Relaxed surfaces of Ca2Sr2GeTe2 (Fdd2)

Miller indices refer to the conventional cell with roughly a = 13.4 Å, b = 13.5 Å, c = 9.8 Å. A slab's termination, or an adsorbate's site, needn't be the most stable one. Unless it was free, the lattice is the bulk crystal's, which may come from another functional.

A (110) slab (24 Ca, 12 Ge, 24 Sr and 24 Te atoms), relaxed in r2SCAN+rVV10 with the first 34 atoms held:
84
Lattice="9.492 0 0 0 19.5651 0 0 0 29.6457" pbc="T T F"
Ca 5.216 7.748 12.444
Ca 5.216 17.531 12.444
Sr 8.74 9.346 12.458
Sr 8.74 19.129 12.458
Te 8.41 6.049 12.99
Te 8.41 15.832 12.99
Te 5.693 1.158 13.066
Te 5.693 10.941 13.066
Ca 8.887 2.857 13.612
Sr 5.363 4.455 13.598
Ca 8.887 12.64 13.612
Sr 5.363 14.238 13.598
Te 2.306 3.604 14.387
Te 2.306 13.386 14.387
Sr 1.783 6.901 14.732
Sr 1.783 16.683 14.732
Ca 2.941 0.411 14.846
Ca 2.941 10.194 14.846
Ge 0 0.101 15.4
Ge 4.746 7.438 15.4
Ge 0 9.883 15.4
Ge 4.746 17.22 15.4
Ca 6.551 0.411 15.954
Ca 6.551 10.194 15.954
Sr 7.709 6.901 16.068
Sr 7.709 16.683 16.068
Te 7.186 3.604 16.413
Te 7.186 13.386 16.413
Ca 0.605 2.857 17.188
Sr 4.129 4.455 17.202
Ca 0.605 12.64 17.188
Sr 4.129 14.238 17.202
Te 3.799 1.158 17.734
Te 3.799 10.941 17.734
Te 3.561 0.704 8.214
Te 3.519 10.617 8.214
Sr 2.312 3.664 8.258
Te 0.918 6.516 8.335
Te 0.965 16.176 8.318
Ca 2.327 13.452 8.465
Sr 0.455 9.692 8.87
Sr 0.49 19.374 8.896
Ca 3.899 7.485 9.09
Ca 3.929 17.193 9.074
Te 6.883 8.494 9.76
Te 6.911 18.231 9.761
Sr 6.314 1.945 9.865
Sr 6.292 11.752 9.871
Ca 7.653 5.429 9.981
Ca 7.682 15.185 9.984
Ge 9.412 2.663 10.498
Ge 4.565 4.781 10.469
Ge 9.417 12.471 10.531
Ge 4.557 14.538 10.504
Ca 1.64 5.357 11.282
Ca 1.646 15.147 11.303
Sr 2.849 1.921 11.39
Sr 2.842 11.693 11.41
Te 2.299 8.496 11.797
Te 2.301 18.261 11.787
Te 1.027 6.045 17.736
Te 1.084 15.876 17.792
Ca 4.133 17.718 18.204
Sr 0.85 9.207 18.269
Sr 0.582 19.214 18.668
Ca 4.447 7.626 18.757
Sr 6.695 11.759 19.343
Te 7.068 18.084 19.353
Te 7.334 8.535 19.497
Ca 7.829 14.956 19.474
Sr 6.7 1.997 19.57
Ca 7.749 5.248 19.628
Ge 0.16 2.845 20.08
Ge 4.852 4.644 20.123
Ge 0.147 12.569 20.236
Ge 4.924 14.272 20.275
Ca 2.032 5.327 20.562
Ca 2.052 15.1 20.585
Sr 2.971 1.987 20.794
Sr 3.075 11.675 20.778
Te 2.684 18.172 21.142
Te 2.372 8.479 21.214
Ca 5.306 16.768 21.553
Sr 9.126 9.975 21.84

A (110) slab (12 Ca, 6 Ge, 12 Sr and 12 Te atoms), relaxed in r2SCAN+rVV10:
42
Lattice="9.492 0 0 0 9.7826 0 0 0 29.7085" pbc="T T F"
Te 4.014 0.615 7.633
Sr 0.888 0.33 8.244
Ca 4.651 7.516 8.596
Te 7.649 8.367 9.025
Sr 6.648 1.86 9.255
Ca 7.779 5.277 9.717
Ge 0.117 2.75 10.067
Ge 4.889 4.914 10.062
Sr 3.219 2.039 10.57
Ca 1.977 5.259 10.735
Te 2.601 8.434 11.03
Sr 9.089 9.345 11.876
Ca 5.571 7.814 12.011
Te 6.005 1.159 12.458
Te 8.678 6.079 12.538
Sr 5.638 4.443 13.03
Ca 9.161 2.878 13.062
Te 2.591 3.62 13.814
Sr 2.062 6.943 14.15
Ca 3.205 0.472 14.306
Ge 0.271 0.132 14.854
Ge 5.016 7.476 14.854
Ca 6.828 0.472 15.402
Sr 7.971 6.943 15.559
Te 7.442 3.62 15.894
Ca 0.872 2.878 16.646
Sr 4.395 4.443 16.679
Te 1.355 6.079 17.171
Te 4.028 1.159 17.251
Ca 4.462 7.814 17.697
Sr 0.944 9.345 17.833
Te 7.432 8.434 18.678
Ca 8.056 5.259 18.974
Sr 6.814 2.039 19.138
Ge 0.424 2.75 19.642
Ge 5.144 4.914 19.646
Ca 2.254 5.277 19.991
Sr 3.385 1.86 20.454
Te 2.384 8.367 20.684
Ca 5.382 7.516 21.112
Sr 9.145 0.33 21.465
Te 6.019 0.615 22.075

A (110) slab (12 Ca, 6 Ge, 12 Sr and 12 Te atoms), relaxed in r2SCAN+rVV10 with the first 17 atoms held:
42
Lattice="9.492 0 0 0 9.7826 0 0 0 29.2875" pbc="T T F"
Te 2.306 3.604 12.099
Sr 1.783 6.901 12.444
Ca 2.941 0.411 12.559
Ge 0 0.101 13.112
Ge 4.746 7.438 13.112
Ca 6.551 0.411 13.666
Sr 7.709 6.901 13.78
Te 7.186 3.604 14.125
Ca 0.605 2.857 14.9
Sr 4.129 4.455 14.914
Te 3.799 1.158 15.446
Te 1.082 6.049 15.522
Ca 4.276 7.748 16.068
Sr 0.752 9.346 16.055
Te 7.187 8.495 16.843
Sr 6.665 2.01 17.188
Ca 7.823 5.303 17.303
Sr 6.471 2.056 7.724
Ca 7.54 5.188 7.996
Ge 4.72 4.593 8.354
Ge 9.291 2.853 8.481
Sr 2.728 1.948 8.916
Ca 1.879 5.333 8.854
Te 2.344 8.449 9.389
Sr 8.891 9.474 10.114
Ca 5.164 7.635 10.229
Te 5.723 0.969 10.67
Te 8.328 6.263 10.687
Sr 5.384 4.291 11.307
Ca 8.894 2.961 11.39
Ge 0.151 2.51 17.768
Ge 4.907 4.946 17.857
Ca 2.048 5.324 18.552
Sr 3.062 1.907 18.688
Te 2.558 8.442 18.832
Ca 5.504 7.666 19.373
Sr 9.018 9.3 19.623
Te 6.298 1.095 20.446
Ca 9.015 3.263 20.436
Te 8.069 6.232 20.49
Sr 5.35 4.187 20.804
Te 2.311 3.736 21.358

A (111) slab (16 Ca, 8 Ge, 16 Sr and 16 Te atoms), relaxed in r2SCAN+rVV10 with the first 22 atoms held:
56
Lattice="8.382 0 0 -2.6734 15.4328 0 0 0 29.0217" pbc="T T F"
Sr 7.377 4.026 12.597
Sr 1.849 11.742 12.597
Sr 3.186 4.143 12.668
Sr 6.04 11.859 12.668
Ca 0.122 0.499 13.72
Ca 2.976 8.215 13.72
Te 5.546 6.475 13.756
Te 0.018 14.192 13.756
Te 5.343 2.164 14.511
Te -0.184 9.88 14.511
Te 1.152 3.329 15.211
Sr 0.315 6.49 15.184
Te 4.007 11.046 15.211
Sr 3.17 14.207 15.184
Ca 2.851 0.965 16.287
Ca 4.313 4.81 16.309
Ca 5.705 8.682 16.287
Ca -1.215 12.527 16.309
Ge 2.732 7.296 16.922
Ge 5.586 15.013 16.922
Ca 7.042 2.325 17.104
Ca 1.514 10.042 17.104
Te 2.434 6.006 7.665
Sr 3.457 2.998 8.297
Te 1.486 15.266 8.373
Te 6.908 7.536 8.505
Sr 6.214 10.524 8.501
Ca 0.056 5.093 9.467
Ca 1.448 8.499 9.457
Ca 2.649 12.746 9.514
Ca 6.968 1.123 9.563
Ca 4.403 6.346 10.005
Ge 0.037 11.376 10.239
Ge 5.615 3.589 10.269
Ca -0.996 14.181 10.281
Te 1.343 1.993 10.836
Te 4.066 9.764 10.87
Sr 4.476 0.773 11.704
Sr -1.095 8.383 11.747
Ge 4.275 14.23 11.672
Ge 1.334 6.492 11.911
Te 1.327 13.467 17.877
Te 6.872 5.75 18.017
Ge 4.042 2.312 18.459
Ge -1.435 10.104 18.491
Sr 4.495 12.01 18.462
Sr 1.668 4.354 18.72
Sr 5.913 0.151 19.432
Sr 1.713 0.347 19.422
Sr 4.579 7.944 19.517
Sr 0.673 7.79 19.636
Ca 0.048 11.748 20.118
Ca 5.294 4.059 20.306
Te 7.932 2.418 20.455
Te 2.615 10.355 20.47
Te 2.951 5.841 21.291

A (311) slab (12 Ca, 6 Ge, 12 Sr and 12 Te atoms), relaxed in r2SCAN+rVV10 with the first 14 atoms held:
42
Lattice="8.382 0 0 0.1809 13.6295 0 0 0 26.5616" pbc="T T F"
Sr 0.496 13.348 11.556
Ca 4.494 11.331 11.691
Sr 1.849 5.561 11.94
Sr 6.04 5.627 12.059
Ge 4.25 8.099 12.5
Te 8.198 2.991 12.667
Sr 1.833 9.809 13.365
Te 7.064 11.235 13.428
Ge 2.913 13.178 13.464
Ca 5.705 1.065 13.606
Te 4.007 3.651 13.855
Te 8.4 7.103 14.168
Ca 1.514 1.836 14.993
Ca 5.83 8.628 15.006
Sr 6.387 7 7.765
Ca 1.73 4.18 8.085
Sr 7.697 12.591 8.162
Sr 3.317 12.744 8.396
Te 5.401 10.049 8.487
Ge 1.127 1.337 8.72
Te 4.357 4.946 9.273
Ge 0.182 6.278 9.55
Sr 7.15 3.092 9.585
Ca 3.025 8.061 9.765
Te 1.292 10.63 9.898
Te 5.497 0.35 10.271
Ca 7.18 8.863 11.091
Ca 2.936 1.871 11.321
Sr 3.149 6.428 15.366
Ca 7.218 4.306 15.513
Sr 0.466 12.287 16.219
Sr 4.718 12.398 16.196
Ge 6.815 1.296 16.256
Te 2.571 9.522 16.591
Ge 5.648 6.146 17.096
Sr 4.409 3.157 17.414
Te 1.383 4.617 17.39
Ca 8.264 7.465 17.38
Te 6.809 10.248 17.732
Te 2.483 0.505 17.941
Ca 8.4 2.106 18.413
Ca 4.637 8.325 18.489

A (001) slab (12 Ca, 6 Ge, 12 Sr and 12 Te atoms), relaxed in r2SCAN+rVV10 with the first 16 atoms held:
42
Lattice="9.492 0 0 -0.2705 9.4881 0 0 0 30.0738" pbc="T T F"
Te 0.947 2.334 12.591
Te 8.275 7.154 12.591
Ca 7.687 0.554 13.338
Ca 1.534 8.934 13.338
Ge 4.746 0 13.649
Sr 3.994 2.942 14.185
Sr 5.228 6.546 14.185
Te 7.051 3.731 15.037
Te 2.171 5.757 15.037
Ca 0.47 2.956 15.784
Ca 8.752 6.532 15.784
Ge 0 0 16.094
Sr 6.529 0.668 16.631
Sr 2.692 8.82 16.631
Te 3.664 2.41 17.483
Te 5.557 7.078 17.483
Te 3.626 2.558 7.65
Ca 6.371 3.75 8.531
Ca 2.588 5.277 8.53
Sr 0.692 1.907 9.12
Ge 9.189 4.697 9.078
Sr 8.555 7.536 9.367
Te 7.087 0.862 10.008
Te 2.1 8.483 9.999
Ca 4.105 1.852 10.716
Ca 4.946 7.857 11.043
Ge 4.601 4.853 11.121
Sr 7.558 4.088 11.739
Sr 1.585 5.42 11.774
Ca 6.435 4.236 18.238
Ca 2.806 5.299 18.207
Ge -0.123 4.727 18.591
Sr 0.588 1.746 19.148
Sr 8.647 7.669 19.065
Te 2.187 8.444 20.042
Te 6.935 0.796 20.106
Ca 5.064 7.588 20.457
Ca 4.005 2.048 20.723
Ge 4.913 4.787 20.8
Sr 7.749 3.714 21.506
Sr 2.057 5.404 21.681
Te 1.213 2.43 22.3

A (101) slab (12 Ca, 6 Ge, 12 Sr and 12 Te atoms), relaxed in r2SCAN+rVV10 with the first 14 atoms held:
42
Lattice="8.2274 0 0 0 13.6136 0 0 0 26.345" pbc="T T F"
Ca 3.922 8.487 11.633
Ca 8.035 8.53 11.633
Te 2.294 5.859 11.908
Te 6.407 11.158 11.908
Sr 7.847 4.217 12.827
Sr 3.733 12.801 12.827
Te 0.727 0.948 13.067
Te 4.84 2.456 13.067
Ge 6.252 6.807 13.338
Ge 2.139 10.21 13.338
Ca 4.1 5.083 14.543
Ca 8.214 11.934 14.543
Sr 1.183 7.62 14.712
Sr 5.297 9.397 14.712
Ca 1.203 1.563 7.929
Ca 5.317 1.84 7.929
Te 3.254 4.082 7.879
Te 7.368 12.935 7.879
Sr 0.801 6.067 8.773
Sr 4.914 10.95 8.773
Te 6.189 7.894 9.179
Te 2.075 9.123 9.179
Ge 3.443 0.067 9.613
Ge 7.557 3.337 9.613
Ca 5.282 5.214 10.218
Ca 1.169 11.803 10.218
Sr 6.538 0.713 10.835
Sr 2.424 2.691 10.835
Ca 6.809 1.621 15.454
Ca 2.696 1.783 15.454
Te 0.939 4.344 15.994
Te 5.053 12.673 15.994
Sr 6.552 6.214 16.725
Sr 2.438 10.803 16.725
Te 3.621 7.665 17.044
Te 7.734 9.352 17.044
Ge 0.989 0.109 17.261
Ge 5.103 3.295 17.261
Ca 3.03 4.954 18.194
Ca 7.144 12.063 18.194
Sr 3.76 0.846 18.672
Sr 7.874 2.558 18.672

A (011) slab (12 Ca, 6 Ge, 12 Sr and 12 Te atoms), relaxed in r2SCAN+rVV10 with the first 16 atoms held:
42
Lattice="8.382 0 0 0 13.231 0 0 0 27.3163" pbc="T T F"
Ca 0.177 7.476 11.672
Ca 4.368 9.063 11.672
Sr 3.17 5.03 11.854
Sr 7.361 11.509 11.854
Ge 5.586 6.616 12.93
Ge 1.396 9.923 12.93
Te 8.198 0.974 13.504
Te 4.007 2.333 13.504
Ca 7.167 4.168 13.683
Ca 2.976 12.37 13.683
Te 1.355 5.641 14.61
Te 5.546 10.898 14.61
Sr 7.377 8.201 14.878
Sr 3.186 8.338 14.878
Ca 5.705 0.861 15.644
Ca 1.514 2.447 15.644
Ca 2.833 0.792 8.037
Sr 6.441 11.605 7.982
Sr 1.702 4.9 8.104
Ge 3.955 3.311 9.092
Ge 0.267 13.111 9.155
Te 6.985 8.872 9.434
Te 2.783 7.562 9.468
Ca 5.628 5.952 9.732
Ca 1.582 10.503 9.828
Sr 6.214 1.767 10.434
Te 4.259 12.198 10.423
Te 8.272 4.409 10.686
Sr 1.841 1.707 11.062
Sr 0.327 11.658 15.949
Sr 4.503 4.907 16.112
Ge 2.764 0.102 16.866
Ge 6.949 3.128 16.924
Ca 0.028 5.558 17.528
Ca 4.075 10.893 17.523
Te 5.535 7.697 17.648
Te 1.391 8.859 17.563
Te 2.454 4.12 18.678
Sr 0.5 1.475 18.756
Sr 4.643 1.806 18.762
Te 6.624 12.263 18.827
Ca 7.399 9.406 19.152

A (113) slab (16 Ca, 8 Ge, 16 Sr and 16 Te atoms), relaxed in r2SCAN+rVV10 with the first 24 atoms held:
56
Lattice="9.492 0 0 -4.3402 15.0492 0 0 0 26.8865" pbc="T T F"
Sr 6.665 1.328 11.074
Sr 4.399 8.945 11.106
Ca -1.399 11.48 11.081
Te -0.541 14.453 11.313
Ca 2.21 12.527 11.441
Sr 3.098 2.592 11.509
Ca -0.334 5.031 11.451
Ge 5.152 11.902 11.555
Te -2.035 7.923 11.655
Ca 0.875 8.413 12.613
Te 5.963 3.963 12.88
Sr -3.588 14.511 13.019
Ge 0.406 11.108 13.868
Te 2.847 14.98 14.08
Sr -0.482 2.869 14.19
Ca 3.212 5.403 14.165
Sr -2.557 10.301 14.158
Te 4.07 8.377 14.397
Ca 6.821 6.451 14.525
Ca -0.064 14.004 14.535
Ge 0.271 5.826 14.639
Sr 3.368 11.565 14.593
Te 2.575 1.846 14.739
Ca 5.486 2.337 15.697
Te -2.095 12.263 7.898
Te -0.597 5.522 8.041
Sr -0.032 14.825 8.046
Ca 7.621 2.488 8.059
Sr 2.14 7.504 8.114
Ge 4.932 8.361 8.111
Sr -1.666 8.883 8.297
Ca 4.436 11.24 8.407
Te 3.024 14.172 8.437
Ca 1.889 3.59 8.606
Ge 4.741 2.739 8.723
Sr 5.635 5.608 9.473
Ca -3.667 14.361 9.622
Te 1.254 10.081 9.785
Ge 0.141 2.126 10.694
Te 2.613 5.973 11.039
Te -3.244 13.02 16.03
Sr 0.999 8.524 16.144
Ge 5.326 4.899 17.012
Ca 3.301 14.399 17.195
Sr 2.24 4.261 17.327
Te -2.144 9.026 17.393
Sr -0.105 11.999 17.433
Ca 2.11 0.44 17.492
Ge 4.9 0.012 17.649
Ca 4.421 7.584 17.585
Sr -1.199 5.682 17.688
Te -0.504 2.214 17.858
Te 2.913 10.989 17.883
Ca 5.741 11.324 18.489
Te 1.644 6.931 18.924
Sr 5.897 2.53 19.092
